Relaxed structures from a DFT study of the reaction In* + HfCl4(g) → [1 Hf in In's place, with 1 Cl adsorbed]* + InCl3(g) at a top In atom (originally bonded to 5 O) on bare bixbyite In2O3(111)

They can include metastable forms and reference structures, such as a clean host or a free molecule. Learned potentials proposed many of the starting structures, and made any amorphous part.

A slab (ClHfIn47O72), relaxed in r2SCAN+rVV10 with the first 40 atoms held:
121
Lattice="14.3236 0 0 -7.1618 12.4046 0 0 0 27.5" pbc="T T F"
O -0.072 6.263 6
O 1.769 9.211 6
O -1.705 9.331 6
O 3.417 6.011 6.369
O -3.668 6.436 6.37
O 0.243 12.359 6.369
O 10.505 0.03 6.508
O 8.788 2.981 6.468
O 1.933 3.287 6.508
O 5.347 3.3 6.468
O 7.343 6.12 6.468
O 9.039 9.083 6.508
In -0.003 8.268 6.784
In 6.966 1.944 6.857
In 9.152 5.06 6.857
In 5.36 5.396 6.857
In -1.804 5.543 6.966
In 3.259 8.071 6.965
In -1.463 11.191 6.966
In 10.611 2.016 7.104
In 3.6 2.203 7.105
In 1.517 5.307 7.093
In 7.267 8.181 7.105
In -3.327 8.433 7.094
In 1.802 11.065 7.093
In 0.326 2.225 7.333
In -5.4 11.005 7.333
In 5.066 11.575 7.333
O 1.904 0.682 7.372
O 12.775 1.308 7.37
O 6.798 10.41 7.373
O 5.116 0.781 7.595
O 11.085 4.04 7.595
O 5.277 7.579 7.595
O -0.346 4.232 7.854
O 3.665 9.989 7.854
O -3.326 10.585 7.854
O 1.596 7.308 8.069
O -1.633 7.364 8.07
O 0.03 10.133 8.069
O 7.212 2.201 8.958
O 5.462 5.032 8.967
O 8.813 5.156 8.956
O 10.516 1.815 9.233
O 3.511 2.387 9.238
O 7.479 8.196 9.24
O 1.91 4.878 9.329
O -3.916 8.298 9.371
O 1.977 11.654 9.364
O 0.316 1.984 9.47
O -5.595 11.159 9.477
O 5.284 11.681 9.466
In 5.357 1.261 9.733
In 12.585 1.359 9.83
In 10.54 3.99 9.752
In 5.576 7.127 9.784
In 6.858 10.221 9.836
In 2.048 0.85 9.881
In -0.006 4.135 9.976
In 7.183 4.138 9.952
In -3.587 10.336 9.976
In 3.581 10.347 9.971
In 3.769 4.311 10.12
In 1.723 6.919 10.127
In -2.049 7.437 10.121
In 0.309 10.449 10.113
In 8.721 1.144 10.19
In 8.968 6.984 10.195
O -0.339 6.26 10.479
O 1.887 9.018 10.453
O -1.57 9.533 10.482
O -1.936 3.391 10.576
O 5.182 9.042 10.582
O -3.247 12.377 10.586
O 6.837 0.064 10.711
O 10.836 5.883 10.713
O 3.787 6.442 10.748
O 5.591 3.054 11.044
O 8.868 3.213 10.984
O 7.097 6.057 10.986
O 1.687 0.982 11.946
O 12.736 0.954 11.877
O 7.139 10.535 11.887
O 0.35 4.032 12.08
O -3.835 10.091 12.099
O 3.491 10.691 12.096
O 3.343 4.097 12.179
O 9.034 0.702 12.373
O 1.503 6.998 12.443
O 9.198 7.484 12.354
In -0.321 6.019 12.639
O -1.911 7.578 12.589
In 2.106 9.092 12.594
In -1.765 9.658 12.618
O 0.362 10.256 12.574
In 7.071 0.053 12.835
In 10.721 6.069 12.843
In -1.502 2.953 12.859
In 5.348 9.581 12.857
In -3.831 12.254 12.857
In 11.08 0.187 12.99
Hf 5.203 3.196 12.998
In 3.534 6.145 12.95
In 8.625 9.479 12.99
In 1.811 2.837 13.121
In 8.986 2.872 13.08
In 7.336 6.314 13.081
In 0.017 0.011 13.168
O 6.933 2.186 13.438
O -1.951 4.966 13.426
O 5.53 5.163 13.423
O 3.81 8.186 13.398
O -1.876 11.598 13.434
O 3.807 1.882 13.547
O 8.958 4.96 13.47
O 10.912 2.244 13.579
O 6.914 8.293 13.583
O -5.443 11.347 13.949
O 5.406 11.443 13.94
O 0.06 1.996 13.965
Cl 2.192 4.919 14.824

A slab (ClHfIn47O72), relaxed in r2SCAN+rVV10 with the first 40 atoms held:
121
Lattice="14.3236 0 0 -7.1618 12.4046 0 0 0 27.5" pbc="T T F"
O -0.072 6.263 6
O 1.769 9.211 6
O -1.705 9.331 6
O 3.417 6.011 6.369
O -3.668 6.436 6.37
O 0.243 12.359 6.369
O 10.505 0.03 6.508
O 8.788 2.981 6.468
O 1.933 3.287 6.508
O 5.347 3.3 6.468
O 7.343 6.12 6.468
O 9.039 9.083 6.508
In -0.003 8.268 6.784
In 6.966 1.944 6.857
In 9.152 5.06 6.857
In 5.36 5.396 6.857
In -1.804 5.543 6.966
In 3.259 8.071 6.965
In -1.463 11.191 6.966
In 10.611 2.016 7.104
In 3.6 2.203 7.105
In 1.517 5.307 7.093
In 7.267 8.181 7.105
In -3.327 8.433 7.094
In 1.802 11.065 7.093
In 0.326 2.225 7.333
In -5.4 11.005 7.333
In 5.066 11.575 7.333
O 1.904 0.682 7.372
O 12.775 1.308 7.37
O 6.798 10.41 7.373
O 5.116 0.781 7.595
O 11.085 4.04 7.595
O 5.277 7.579 7.595
O -0.346 4.232 7.854
O 3.665 9.989 7.854
O -3.326 10.585 7.854
O 1.596 7.308 8.069
O -1.633 7.364 8.07
O 0.03 10.133 8.069
O 8.807 5.181 8.945
O 7.183 2.217 8.969
O 5.451 5.035 8.968
O 10.516 1.827 9.23
O 7.485 8.201 9.234
O 3.51 2.387 9.25
O 1.971 11.645 9.344
O 1.914 4.872 9.367
O -3.926 8.292 9.352
O 0.303 1.983 9.479
O -5.601 11.144 9.467
O 5.285 11.683 9.468
In 10.534 3.995 9.75
In 2.044 0.828 9.827
In 5.368 1.237 9.759
In 5.597 7.137 9.755
In 6.848 10.219 9.83
In 12.564 1.346 9.888
In 7.177 4.157 9.946
In -0.02 4.135 9.974
In -3.593 10.326 9.965
In 3.575 10.351 9.981
In 1.724 6.929 10.119
In -2.054 7.447 10.114
In 0.306 10.455 10.128
In 8.71 1.15 10.168
In 3.768 4.296 10.16
In 8.971 6.985 10.19
O -1.596 9.531 10.445
O -0.317 6.283 10.481
O 1.91 8.992 10.485
O -1.94 3.397 10.595
O 5.183 9.032 10.579
O -3.261 12.369 10.569
O 10.848 5.887 10.708
O 3.8 6.44 10.705
O 6.843 0.072 10.762
O 8.855 3.281 10.966
O 7.084 6.07 10.991
O 5.511 3.113 11.058
O 1.672 0.92 11.891
O 12.681 0.95 11.942
O 7.139 10.543 11.878
O 0.35 4.048 12.089
O -3.842 10.087 12.088
O 3.509 10.693 12.094
O 9.093 0.799 12.225
O 9.204 7.494 12.342
O 3.282 4.209 12.358
O 0.334 10.199 12.43
In -0.333 6.052 12.617
O 1.547 6.965 12.583
O -1.915 7.588 12.568
In -1.769 9.676 12.587
In 2.108 9.141 12.65
In 10.727 6.073 12.839
In 3.672 6.261 12.826
In -3.802 12.23 12.836
In -1.536 2.946 12.882
In 5.358 9.622 12.856
In 1.795 2.742 12.956
Hf 5.24 3.19 13.025
In 8.623 9.491 12.986
In 0.08 12.385 12.967
In 9.004 2.877 13.057
In 7.371 6.33 13.081
In 14.313 0.004 13.169
In 10.977 0.16 13.157
O 6.949 2.217 13.426
O -1.934 4.98 13.434
O 5.534 5.185 13.435
O 3.835 8.222 13.429
O -1.839 11.609 13.398
O 3.785 1.898 13.491
O 8.973 4.976 13.473
O 10.907 2.272 13.648
O 6.917 8.303 13.574
O -5.437 11.364 13.933
O 0.101 2.016 13.951
O 5.424 11.441 13.974
Cl 1.773 11.722 14.834

A slab (ClHfIn47O72), relaxed in r2SCAN+rVV10 with the first 40 atoms held:
121
Lattice="14.3236 0 0 -7.1618 12.4046 0 0 0 27.5" pbc="T T F"
O -0.072 6.263 6
O 1.769 9.211 6
O -1.705 9.331 6
O 3.417 6.011 6.369
O -3.668 6.436 6.37
O 0.243 12.359 6.369
O 10.505 0.03 6.508
O 8.788 2.981 6.468
O 1.933 3.287 6.508
O 5.347 3.3 6.468
O 7.343 6.12 6.468
O 9.039 9.083 6.508
In -0.003 8.268 6.784
In 6.966 1.944 6.857
In 9.152 5.06 6.857
In 5.36 5.396 6.857
In -1.804 5.543 6.966
In 3.259 8.071 6.965
In -1.463 11.191 6.966
In 10.611 2.016 7.104
In 3.6 2.203 7.105
In 1.517 5.307 7.093
In 7.267 8.181 7.105
In -3.327 8.433 7.094
In 1.802 11.065 7.093
In 0.326 2.225 7.333
In -5.4 11.005 7.333
In 5.066 11.575 7.333
O 1.904 0.682 7.372
O 12.775 1.308 7.37
O 6.798 10.41 7.373
O 5.116 0.781 7.595
O 11.085 4.04 7.595
O 5.277 7.579 7.595
O -0.346 4.232 7.854
O 3.665 9.989 7.854
O -3.326 10.585 7.854
O 1.596 7.308 8.069
O -1.633 7.364 8.07
O 0.03 10.133 8.069
O 7.187 2.206 8.972
O 5.439 5.018 8.957
O 8.806 5.149 8.953
O 10.515 1.823 9.24
O 3.502 2.391 9.243
O 7.478 8.194 9.231
O 1.922 4.865 9.346
O -3.911 8.294 9.334
O 1.974 11.644 9.384
O 0.316 1.985 9.468
O -5.601 11.144 9.468
O 5.294 11.67 9.477
In 5.35 1.255 9.734
In 2.049 0.822 9.82
In 12.582 1.352 9.838
In 10.543 4.014 9.78
In 5.598 7.13 9.753
In 7.169 4.142 9.948
In 6.873 10.207 9.89
In -0.011 4.133 9.963
In -3.591 10.321 9.976
In 3.585 10.339 9.982
In 3.766 4.3 10.149
In 1.718 6.917 10.111
In -2.055 7.441 10.13
In 0.293 10.447 10.122
In 8.722 1.146 10.2
In 8.975 6.973 10.166
O -0.301 6.258 10.444
O 1.876 8.999 10.487
O -1.581 9.566 10.488
O -1.928 3.386 10.581
O 5.18 9.028 10.599
O -3.252 12.38 10.567
O 6.84 0.08 10.721
O 3.789 6.449 10.697
O 10.84 5.888 10.753
O 8.848 3.209 10.983
O 7.031 6.027 10.978
O 5.504 3.097 11.061
O 1.661 0.92 11.879
O 12.732 0.96 11.891
O 7.176 10.493 11.942
O 0.352 4.044 12.079
O -3.854 10.107 12.081
O 3.487 10.691 12.107
O 9.096 7.497 12.207
O 3.269 4.206 12.337
O 9.023 0.718 12.398
O -1.849 7.588 12.421
In -0.346 6.04 12.587
O 1.545 6.951 12.562
In 2.087 9.105 12.621
O 0.343 10.252 12.602
In -1.82 9.65 12.66
In 7.07 0.047 12.843
In 3.671 6.262 12.819
In -3.844 12.221 12.834
In -1.532 2.986 12.861
In 5.386 9.595 12.88
In 11.069 0.194 12.997
In 1.782 2.736 12.953
Hf 5.203 3.208 13.022
In 10.701 6.25 12.968
In 8.991 2.914 13.082
In 7.361 6.342 13.062
In 8.703 9.42 13.156
In -7.153 12.387 13.169
O 6.915 2.213 13.436
O -1.962 5.008 13.408
O 5.504 5.189 13.44
O 3.817 8.229 13.431
O -1.886 11.618 13.429
O 3.765 1.903 13.492
O 8.952 4.989 13.463
O 10.907 2.254 13.586
O 6.897 8.282 13.644
O 0.078 2.013 13.935
O -5.443 11.389 13.966
O 5.392 11.458 13.959
Cl -3.839 8.157 14.802

A slab (ClHfIn47O72), relaxed in r2SCAN+rVV10 with the first 40 atoms held:
121
Lattice="14.3236 0 0 -7.1618 12.4046 0 0 0 27.5" pbc="T T F"
O -0.072 6.263 6
O 1.769 9.211 6
O -1.705 9.331 6
O 3.417 6.011 6.369
O -3.668 6.436 6.37
O 0.243 12.359 6.369
O 10.505 0.03 6.508
O 8.788 2.981 6.468
O 1.933 3.287 6.508
O 5.347 3.3 6.468
O 7.343 6.12 6.468
O 9.039 9.083 6.508
In -0.003 8.268 6.784
In 6.966 1.944 6.857
In 9.152 5.06 6.857
In 5.36 5.396 6.857
In -1.804 5.543 6.966
In 3.259 8.071 6.965
In -1.463 11.191 6.966
In 10.611 2.016 7.104
In 3.6 2.203 7.105
In 1.517 5.307 7.093
In 7.267 8.181 7.105
In -3.327 8.433 7.094
In 1.802 11.065 7.093
In 0.326 2.225 7.333
In -5.4 11.005 7.333
In 5.066 11.575 7.333
O 1.904 0.682 7.372
O 12.775 1.308 7.37
O 6.798 10.41 7.373
O 5.116 0.781 7.595
O 11.085 4.04 7.595
O 5.277 7.579 7.595
O -0.346 4.232 7.854
O 3.665 9.989 7.854
O -3.326 10.585 7.854
O 1.596 7.308 8.069
O -1.633 7.364 8.07
O 0.03 10.133 8.069
O 8.796 5.156 8.94
O 7.193 2.225 8.955
O 5.463 5.018 8.953
O 10.519 1.817 9.235
O 3.501 2.388 9.245
O 7.484 8.202 9.236
O 1.916 4.865 9.35
O -3.924 8.296 9.356
O 1.98 11.653 9.367
O 0.322 1.995 9.475
O -5.593 11.134 9.474
O 5.273 11.681 9.474
In 5.344 1.267 9.723
In 10.532 3.98 9.742
In 5.611 7.136 9.745
In 2.045 0.816 9.829
In 12.592 1.358 9.838
In 6.847 10.225 9.838
In 7.177 4.146 9.939
In -0.021 4.164 9.989
In -3.562 10.319 9.992
In 3.561 10.325 9.998
In 3.772 4.304 10.136
In 1.722 6.914 10.121
In -2.06 7.444 10.126
In 0.311 10.455 10.123
In 8.715 1.15 10.178
In 8.97 6.977 10.177
O -0.331 6.274 10.489
O 1.893 8.991 10.494
O -1.571 9.549 10.489
O -1.935 3.392 10.584
O 5.182 9.035 10.588
O -3.253 12.374 10.575
O 6.831 0.125 10.686
O 10.803 5.853 10.682
O 3.842 6.429 10.67
O 8.85 3.219 10.976
O 7.086 6.054 10.983
O 5.518 3.105 11.053
O 1.673 0.91 11.892
O 12.744 0.966 11.891
O 7.13 10.54 11.889
O 0.348 4.076 12.113
O -3.809 10.072 12.123
O 3.464 10.676 12.133
O 3.296 4.192 12.331
O 9.175 7.479 12.335
O 9.034 0.737 12.373
O 1.629 6.873 12.378
O -2.028 7.551 12.384
O 0.386 10.378 12.378
In -0.331 6.146 12.679
In 2.007 9.06 12.682
In -1.687 9.611 12.678
In 7.063 0.071 12.804
In 10.715 6.057 12.808
In 3.693 6.263 12.787
In -3.814 12.203 12.837
In 1.79 2.746 12.94
In -1.5 2.989 12.861
In 5.331 9.607 12.86
In 11.071 0.192 12.983
Hf 5.206 3.205 13.011
In 8.628 9.479 12.977
In 8.996 2.877 13.069
In 7.364 6.335 13.071
In 0.008 -0.001 13.172
O 6.92 2.213 13.433
O -1.934 5.001 13.434
O 5.529 5.19 13.433
O 3.801 8.219 13.431
O -1.86 11.591 13.433
O 3.781 1.888 13.484
O 8.959 4.96 13.468
O 10.926 2.259 13.578
O 6.901 8.304 13.574
O 0.101 2.01 13.944
O -5.446 11.349 13.943
O 5.401 11.462 13.953
Cl 0.008 8.28 14.542
